Relaxed surfaces of CdZn3Se4 (I-42m)

Miller indices refer to the conventional cell with roughly a = 5.8 Å, c = 11.5 Å. A slab's termination, or an adsorbate's site, needn't be the most stable one. Unless it was free, the lattice is the bulk crystal's, which may come from another functional.

A (110) slab (5 Cd, 20 Se and 15 Zn atoms), relaxed in r2SCAN+rVV10 with the first 16 atoms held:
40
Lattice="7.036 0 0 -2.322 6.6418 0 0 0 32.8187" pbc="T T F"
Zn 0 0 13.412
Se -0.113 2.438 13.412
Cd 2.357 3.321 13.412
Se 2.376 5.944 13.412
Se -1.097 5.772 15.335
Zn 3.518 0 15.448
Zn -1.161 3.321 15.448
Se 3.583 2.451 15.561
Cd 0 0 17.484
Se 0.019 2.623 17.484
Zn 2.357 3.321 17.484
Se 2.244 5.759 17.484
Se 3.583 2.451 19.407
Zn 3.518 0 19.52
Zn -1.161 3.321 19.52
Se -1.097 5.772 19.634
Se -1.133 5.798 6.992
Se 3.474 2.528 7.198
Zn 3.176 0.22 7.791
Zn 5.554 3.572 7.791
Zn 2.372 3.31 9.217
Cd -2.291 6.62 9.2
Se 0.024 2.603 9.386
Se 2.265 5.76 9.386
Se 3.557 2.469 11.229
Zn 3.504 0.015 11.408
Zn 5.856 3.329 11.408
Se -1.121 5.789 11.451
Zn 7.022 0.01 21.53
Cd 2.35 3.326 21.541
Se -0.132 2.452 21.578
Se 2.356 5.958 21.578
Se -1.094 5.77 23.451
Se 3.572 2.459 23.719
Zn -1.147 3.322 23.679
Zn 1.2 6.628 23.679
Zn 2.007 3.569 25.131
Cd 6.702 0.237 25.174
Se -0.1 2.714 25.78
Se 2.119 5.841 25.78

A (102) slab (9 Cd, 36 Se and 27 Zn atoms), relaxed in r2SCAN+rVV10 with the first 24 atoms held:
72
Lattice="5.7591 0 0 0 16.259 0 0 0 30.8489" pbc="T T F"
Se 4.399 10.125 13.287
Se 4.239 1.882 13.4
Cd 0 4.019 13.392
Se 4.239 6.157 13.384
Zn 0 8.084 13.392
Zn 0 12.149 13.392
Zn 0 16.214 13.392
Se 4.399 14.173 13.497
Se 1.52 16.215 15.319
Zn 2.88 1.979 15.424
Zn 2.88 6.044 15.424
Se 1.36 7.972 15.433
Cd 2.88 10.109 15.424
Se 1.36 12.246 15.416
Zn 2.88 14.174 15.424
Se 1.52 4.003 15.529
Se 4.239 2.077 17.449
Se 4.399 6.045 17.352
Zn 0 4.004 17.457
Zn 0 8.069 17.457
Zn 0 12.134 17.457
Se 4.239 14.061 17.465
Cd 0 16.199 17.457
Se 4.399 10.093 17.562
Se 1.517 8.131 6.997
Se 1.192 4.191 7.127
Se 1.269 16.092 7.138
Se 1.303 12.144 7.21
Cd 2.457 2.035 7.741
Zn 2.464 6.094 7.788
Zn 2.471 10.159 7.781
Zn 2.453 14.141 7.819
Cd 0.039 8.115 9.166
Se 4.377 14.2 9.244
Zn 0.017 16.221 9.209
Zn 0.021 4.038 9.25
Zn 5.754 12.162 9.255
Se 4.411 1.994 9.434
Se 4.26 5.98 9.367
Se 4.24 10.228 9.371
Se 1.512 4.036 11.24
Se 1.324 0.073 11.319
Se 1.337 12.052 11.347
Zn 2.876 1.987 11.374
Zn 2.868 6.073 11.382
Se 1.475 8.08 11.424
Zn 2.854 10.112 11.399
Cd 2.855 14.199 11.396
Zn 2.854 10.106 19.45
Se 1.475 12.138 19.425
Zn 2.876 1.972 19.475
Se 1.324 3.886 19.53
Cd 2.855 6.019 19.453
Se 1.337 8.166 19.502
Zn 2.868 14.144 19.467
Se 1.512 16.182 19.609
Se 4.411 1.964 21.415
Se 4.24 9.99 21.478
Se 4.26 14.238 21.482
Zn 0.017 3.997 21.64
Se 4.377 6.018 21.605
Zn 5.754 8.056 21.594
Zn 0.021 16.18 21.599
Cd 0.039 12.103 21.683
Zn 2.453 6.077 23.03
Cd 2.457 1.924 23.108
Zn 2.471 10.059 23.068
Zn 2.464 14.124 23.061
Se 1.303 8.074 23.639
Se 1.269 4.126 23.711
Se 1.192 16.027 23.721
Se 1.517 12.087 23.852
